Relaxed structures from a DFT study of a Si vacancy near the interface of Si3N4 on Si(001)

They can include metastable forms and reference structures, such as a clean host or a free molecule. Learned potentials proposed many of the starting structures, and made any amorphous part.

A periodic cell (H36N144Si325), relaxed in HSE06:
505
Lattice="11.5491 11.5491 0 -11.5491 11.5491 0 0.5542 0.4135 28.1478" pbc="T T T"
Si 6.551 8.942 0.024
H -4.313 14.103 0.022
H 7.198 14.132 -0.002
Si -4.995 8.963 0.114
N 6.552 10.63 0.123
N -4.657 15.069 0.073
N 6.871 15.102 0.052
N -0.124 16.578 0.095
N -0.111 4.999 0.162
N -4.996 10.649 0.2
H 0.105 17.554 0.232
H 0.1 5.982 0.27
N -7.472 15.474 0.506
N 4.045 15.496 0.47
N -7.398 11.784 0.603
N 4.156 11.772 0.57
Si -1.835 12.009 0.81
Si 9.707 11.996 0.798
Si -1.611 4.548 1.009
Si -1.836 8.479 0.986
Si -1.605 16.111 0.967
Si -1.849 20.009 0.956
Si 2.491 15.01 1.143
Si 2.563 3.406 1.244
Si 2.55 11.514 1.234
Si 5.642 15.382 1.226
Si -8.991 11.502 1.294
Si -5.875 15.361 1.253
Si 2.811 7.693 1.355
Si 5.644 11.418 1.407
Si 2.807 19.284 1.409
Si 5.206 7.835 1.549
Si -5.921 11.451 1.466
Si -6.371 7.946 1.728
Si -1.527 2.349 2.222
Si -1.528 13.938 2.189
Si 2.118 17.198 2.348
Si 2.143 5.624 2.377
Si -1.771 6.392 2.389
Si -1.771 17.941 2.366
Si -5.677 5.851 2.537
Si -1.965 10.22 2.491
Si 9.575 10.194 2.457
Si -5.64 17.375 2.512
Si -9.431 9.635 2.638
Si 2.143 9.626 2.572
Si -5.505 13.487 2.631
Si 6.013 13.479 2.571
Si 2.294 13.352 2.703
Si 5.693 9.684 2.927
Si -9.08 13.268 2.895
Si -6.027 9.856 3.145
Si 0.193 6.034 3.711
Si 8.066 13.718 3.718
Si -3.43 13.756 3.687
Si 0.181 17.592 3.697
Si 0.018 21.397 3.725
Si 0.288 2.11 3.79
Si -3.675 6.073 3.779
Si 0.072 9.879 3.763
Si 0.229 13.7 3.778
Si -3.657 17.62 3.77
Si 3.998 5.744 3.885
Si 7.796 9.855 3.949
Si 3.942 17.341 3.893
Si -3.799 9.911 3.969
Si 4.169 13.488 4.054
Si 3.82 9.726 4.218
Si -7.103 13.304 4.377
Si -8.001 9.96 4.5
Si 0.153 0.159 5.143
Si -3.606 4.091 5.108
Si 0.209 4.078 5.104
Si 0.16 7.917 5.135
Si -3.591 15.654 5.108
Si 0.193 15.652 5.108
Si 0.147 19.459 5.135
Si -3.723 7.925 5.225
Si 7.848 7.9 5.24
Si 0.165 11.775 5.178
Si 7.902 11.826 5.213
Si -3.625 11.905 5.19
Si 3.95 7.684 5.311
Si -7.427 15.459 5.314
Si 4.051 15.489 5.301
Si 3.886 19.308 5.287
Si 4.009 11.671 5.485
Si -9.351 11.409 6.3
Si -5.721 12.051 6.289
Si 2.111 3.974 6.528
Si -1.703 4.052 6.5
Si -5.672 7.9 6.545
Si -1.758 7.871 6.53
Si -1.705 15.618 6.514
Si 6.028 15.612 6.546
Si -1.75 19.406 6.549
Si 2.018 7.815 6.6
Si 5.925 7.873 6.592
Si 9.82 11.716 6.587
Si -1.735 11.756 6.591
Si 2.069 15.547 6.56
Si -5.484 15.671 6.576
Si 1.99 19.317 6.622
Si 2.012 11.734 6.676
Si 6.019 11.757 6.675
Si -5.715 9.956 7.714
Si -9.366 13.49 7.731
Si -1.713 2.137 7.887
Si 2.063 5.886 7.936
Si -5.596 5.984 7.922
Si -1.739 5.953 7.908
Si -1.766 9.788 7.916
Si 9.792 9.766 7.941
Si -5.555 13.748 7.91
Si -1.718 13.713 7.911
Si -1.736 17.502 7.936
Si 2.049 21.253 7.924
Si 5.982 5.994 7.973
Si 2.056 9.746 7.958
Si 5.964 9.783 7.967
Si 2.047 13.677 7.981
Si 5.99 13.721 7.964
Si 2.045 17.425 7.967
Si 0.249 2.051 9.188
Si -7.541 9.799 9.222
Si -3.772 9.835 9.177
Si -7.523 13.683 9.21
Si 0.166 5.916 9.304
Si -3.674 5.971 9.272
Si 4.008 5.96 9.271
Si 0.146 9.742 9.326
Si 7.875 9.747 9.332
Si 4.006 9.777 9.294
Si -3.638 13.703 9.273
Si 0.148 13.696 9.346
Si 4.021 13.705 9.283
Si 7.929 13.706 9.294
Si -3.654 17.517 9.317
Si 0.157 17.469 9.339
Si 4.01 17.508 9.268
Si 0.159 21.294 9.319
Si -7.533 11.737 10.546
Si 0.215 3.991 10.633
Si 3.992 4.049 10.627
Si -3.726 7.889 10.632
Si -3.675 11.744 10.557
Si 0.163 11.717 10.612
Si 4.016 11.736 10.585
Si 7.891 11.744 10.589
Si 11.727 11.716 10.588
Si 4.022 19.421 10.645
Si -3.666 4.081 10.679
Si 0.17 7.809 10.714
Si 4.008 7.848 10.687
Si 7.875 7.833 10.742
Si -3.679 15.614 10.687
Si 0.163 15.602 10.742
Si 4.005 15.623 10.666
Si 0.184 19.368 10.724
Si -1.767 11.668 11.934
Si 9.808 11.68 11.939
Si -9.438 11.757 11.924
Si -5.608 11.772 11.889
Si 2.1 11.755 11.945
Si 5.95 11.772 11.912
Si -1.718 4.045 12.008
Si -1.79 7.813 12.031
Si -5.647 15.621 12.009
Si 5.924 15.633 12.023
Si 2.113 4.068 12.051
Si -5.634 7.843 12.055
Si 2.107 7.834 12.101
Si 5.913 7.83 12.089
Si -1.765 15.613 12.075
Si 2.115 15.631 12.083
Si -1.744 19.342 12.097
Si 2.13 19.395 12.086
Si -1.755 13.601 13.248
Si 9.81 13.614 13.24
Si 2.145 2.103 13.327
Si -1.761 9.759 13.326
Si 9.803 9.769 13.339
Si -5.572 9.874 13.251
Si 2.072 9.856 13.318
Si 5.977 9.87 13.269
Si -5.672 13.67 13.291
Si 2.143 13.654 13.341
Si 5.885 13.678 13.301
Si 2.079 21.413 13.306
Si -1.748 5.917 13.508
Si 5.874 5.903 13.537
Si 5.887 17.471 13.526
Si 2.132 5.924 13.566
Si -1.751 17.466 13.575
Si 2.145 17.491 13.575
Si -3.704 13.568 14.515
Si 7.861 13.575 14.512
Si 0.179 2.032 14.573
Si -7.5 10.024 14.552
Si 4.045 10.017 14.563
Si 0.171 13.572 14.576
Si -3.688 9.742 14.658
Si 7.868 9.743 14.666
Si 0.15 9.778 14.693
Si 0.166 21.336 14.697
Si -7.528 13.739 14.772
Si 4.025 13.74 14.778
Si -3.724 5.841 14.876
Si 0.198 5.93 14.942
Si -3.743 17.391 14.905
Si 0.214 17.476 14.964
Si 4.016 5.917 15.089
Si 4.03 17.478 15.087
Si -3.703 11.723 15.913
Si 7.854 11.728 15.911
Si -7.435 8.222 15.954
Si 4.11 8.212 15.961
Si 0.091 11.724 16.003
Si 11.647 11.735 16.003
Si 0.166 3.8 16.08
Si -3.77 7.862 16.119
Si 7.771 7.868 16.136
Si -7.536 11.829 16.113
Si 4.013 11.827 16.117
Si -3.691 15.285 16.072
Si 0.169 15.339 16.083
Si 7.87 15.293 16.065
Si 0.281 7.976 16.224
Si 0.288 19.532 16.228
Si -7.557 15.352 16.558
Si 4 15.355 16.558
H -1.935 9.803 17.12
H 9.617 9.808 17.113
Si -1.749 3.156 17.277
Si -1.809 8.313 17.3
Si -1.863 12.227 17.27
Si 9.691 12.233 17.27
Si -1.753 14.7 17.273
Si -1.805 19.867 17.296
Si -5.643 8.522 17.439
Si 2.348 8.672 17.387
Si -5.521 11.701 17.381
Si 6.032 11.705 17.376
Si -9.558 11.793 17.387
Si 1.988 11.782 17.386
Si 2.354 20.232 17.383
Si 5.898 8.525 17.452
Si -5.386 14.76 17.649
Si 6.177 14.766 17.64
Si 1.808 3.315 17.726
Si 1.812 14.857 17.722
N -5.463 10.124 18.151
N 6.085 10.131 18.153
N 2.105 10.24 18.244
N -9.438 10.251 18.243
N 1.628 1.646 18.469
N 2.766 7.43 18.544
N -5.278 13.095 18.461
N 6.287 13.101 18.45
N 1.628 13.187 18.463
N 2.774 18.986 18.534
N -5.899 7.372 18.717
N 5.64 7.382 18.737
H -5.173 6.666 18.786
H 6.376 6.688 18.823
N -1.735 3.987 18.875
N 1.338 4.518 18.946
H 0.038 7.196 18.884
H -4.733 10.084 18.869
H 6.821 10.092 18.866
N -1.741 15.537 18.865
N -4.901 15.876 18.947
N 6.66 15.878 18.941
N 1.341 16.068 18.935
H 0.045 18.75 18.876
N 4.019 5.095 19.443
Si 4.171 6.83 19.414
N -0.409 9.879 19.428
Si -1.609 11.145 19.387
Si 9.947 11.153 19.386
N 4.024 16.648 19.426
Si 4.179 18.382 19.398
N -0.402 21.435 19.428
Si 1.356 7.333 19.538
Si 1.364 18.889 19.528
Si -1.719 8.709 19.617
Si -1.712 20.263 19.609
Si -3.313 4.062 19.675
Si -3.32 15.609 19.667
Si -0.212 4.237 19.769
Si 1.252 10.145 19.782
Si -0.214 15.788 19.752
Si 1.26 21.702 19.781
Si 0.799 1.368 20.043
Si 0.794 12.911 20.033
N -2.781 10.071 20.126
N 8.773 10.076 20.115
N -0.864 12.41 20.203
N 10.69 12.417 20.208
Si -5.132 13.24 20.224
Si 6.423 13.245 20.213
Si -6.176 15.85 20.199
Si 5.376 15.85 20.182
Si 2.472 4.891 20.27
Si 2.477 16.447 20.255
H -1.483 13.188 20.399
H 10.071 13.192 20.413
N 1.639 8.73 20.549
N 1.648 20.284 20.539
N -3.719 14.169 20.612
N 7.831 14.174 20.621
N 0.51 14.466 20.648
N 0.521 2.92 20.671
N -6.437 14.255 20.72
N 5.111 14.255 20.698
N 1.739 6.33 20.817
N -9.935 11.537 20.799
N 1.608 11.533 20.794
N 1.748 17.885 20.806
H -7.532 10.245 20.9
H 4.005 10.235 20.889
N -2.237 7.763 20.997
H 6.153 8.684 21.031
N -2.239 19.312 20.982
N -3.144 5.047 21.089
H -5.405 8.682 21.055
N -3.149 16.594 21.08
N 4.148 7.165 21.192
N 4.16 18.72 21.174
N -0.592 5.055 21.28
N -0.596 16.604 21.263
Si 2.571 7.716 21.537
N -5.545 12.119 21.524
N 6.002 12.119 21.503
Si 2.584 19.273 21.524
H -5.014 5.782 21.595
Si -3.18 9.221 21.609
Si 8.371 9.225 21.594
H -5.029 17.34 21.615
Si -1.943 6.149 21.695
N -4.907 9.238 21.746
N 6.644 9.238 21.727
N -5.769 16.655 21.673
N 5.789 16.653 21.654
Si -1.947 17.698 21.68
N 3.09 4.378 21.823
N 3.1 15.928 21.803
N -7.544 10.406 21.907
N 4.002 10.403 21.895
Si -0.295 15.025 22.036
Si -3.234 15.135 21.988
Si 8.317 15.138 22
Si -0.288 3.479 22.059
Si 4.281 5.699 22.224
Si -8.886 11.479 22.235
Si 2.661 11.477 22.225
Si -6.652 13.344 22.177
Si 4.895 13.345 22.155
Si 4.294 17.253 22.202
Si -5.832 10.581 22.315
Si 5.716 10.582 22.291
N -1.754 2.764 22.384
N -8.369 13.128 22.373
N 3.181 13.127 22.357
N -1.758 14.307 22.373
H 0.052 8.741 22.512
H 0.053 20.278 22.467
Si 2.512 3.108 22.848
H -0.542 11.563 22.824
H 11.04 11.581 22.833
Si 2.515 14.66 22.825
N -0.235 19.497 23.043
N -0.241 7.952 23.074
N 2.404 8.067 23.126
N 2.417 19.633 23.111
N 0.831 3.047 23.241
N -2.574 9.542 23.245
N 8.988 9.547 23.224
N 0.832 14.595 23.208
N -2.266 6.422 23.426
N -2.269 17.969 23.413
N -3.54 15.353 23.698
N 8.019 15.363 23.714
Si -1.734 8.085 23.846
N -9.451 10.849 23.809
N 2.09 10.843 23.797
N -0.665 11.525 23.833
N 10.901 11.537 23.84
N -6.107 13.566 23.842
N 5.45 13.577 23.815
Si -1.724 19.633 23.821
N 4.215 5.931 23.936
N -3.323 12.491 23.893
N 8.238 12.498 23.878
Si -2.433 13.957 23.902
Si 9.126 13.967 23.915
N 4.237 17.496 23.91
Si 1.115 18.974 23.931
Si 1.106 7.421 23.962
N -5.487 10.813 24.032
N 6.067 10.819 24.002
N 1.38 17.335 24.094
N 1.361 5.783 24.161
Si -2.323 11.075 24.212
Si 9.239 11.081 24.189
H 4.421 7.923 24.259
Si 2.66 9.255 24.313
H 4.426 19.479 24.271
Si 2.664 20.805 24.314
N 3.085 3.513 24.393
Si 6.598 12.428 24.448
N 3.093 15.073 24.366
Si -3.143 5.328 24.496
Si -4.957 12.42 24.477
H 0.624 16.819 24.531
Si -3.157 16.87 24.476
H 0.61 5.283 24.627
N -7.258 8.834 24.713
N 4.293 8.832 24.693
Si 2.847 16.747 24.741
Si 2.834 5.182 24.786
Si 0.8 11.546 24.778
Si 0.452 14.301 24.834
Si 0.813 23.097 24.797
Si 0.464 2.749 24.873
N -4.493 6.296 24.919
N -4.512 17.829 24.895
Si 5.49 5.621 25.036
Si 5.502 17.192 25.025
N -1.248 2.543 25.078
N -1.254 14.073 25.059
Si -7.084 14.325 25.092
Si 4.474 14.339 25.065
N 1.398 8.451 25.334
Si -5.998 9.77 25.321
Si 5.56 9.768 25.284
N 1.4 19.987 25.316
N 1.303 13.039 25.531
N -1.448 19.951 25.544
N 1.307 1.483 25.576
N -1.466 8.405 25.573
N -6.306 15.667 25.81
N 5.238 15.687 25.788
N -2.756 10.828 25.888
N 8.807 10.828 25.859
N 0.408 15.638 25.9
N 0.433 4.055 25.979
N -2.409 4.905 26.031
N -2.434 16.429 26.009
N 0.34 10.727 26.154
N -4.976 12.537 26.224
N 6.58 12.551 26.191
Si -1.233 15.275 26.245
N 0.365 22.262 26.166
Si -1.227 3.729 26.28
N -4.586 8.838 26.341
N 6.978 8.827 26.278
Si 0.102 9.053 26.267
Si 8.816 9.215 26.347
N -7.623 13.269 26.344
N 3.932 13.274 26.311
Si 0.113 20.589 26.258
Si 6.769 7.059 26.449
Si -2.748 9.22 26.389
N 2.834 5.289 26.533
Si -4.781 7.069 26.474
N 4.76 10.572 26.526
N 2.824 16.881 26.481
N 5.197 6.494 26.585
N -6.801 10.571 26.562
N 5.192 18.062 26.574
Si 2.315 13.266 26.939
H -7.524 10.033 27.018
H 4.034 10.038 26.979
Si 8.002 11.93 27.036
Si -6.513 12.173 27.036
Si 5.043 12.177 27
Si -9.23 13.25 26.996
Si 4.463 5.031 27.103
Si -3.554 11.931 27.076
Si 4.445 16.604 27.07
Si 1.455 4.534 27.243
Si 1.43 16.122 27.156
H -1.288 14.793 27.625
H -1.324 3.241 27.655
Si -2.95 5.097 27.7
N -3.767 6.588 27.73
Si -2.955 16.624 27.682
N -3.758 18.119 27.695
Si 0.445 11.085 27.832
Si 0.45 22.612 27.847
N -2.51 12.878 27.914
N 9.034 12.869 27.903
N 2.073 14.732 27.936
N 2.105 3.149 28.048
N 8.83 8.982 28.05
N 0.039 9.266 28.033
N 2.036 11.889 27.998
N 0.042 20.791 28.025
H -3.178 7.326 28.101
H 2.979 8.277 28.073
N -2.721 8.998 28.096
N -9.514 11.877 28.056
H -3.167 18.854 28.07
H 3.011 19.928 28.126
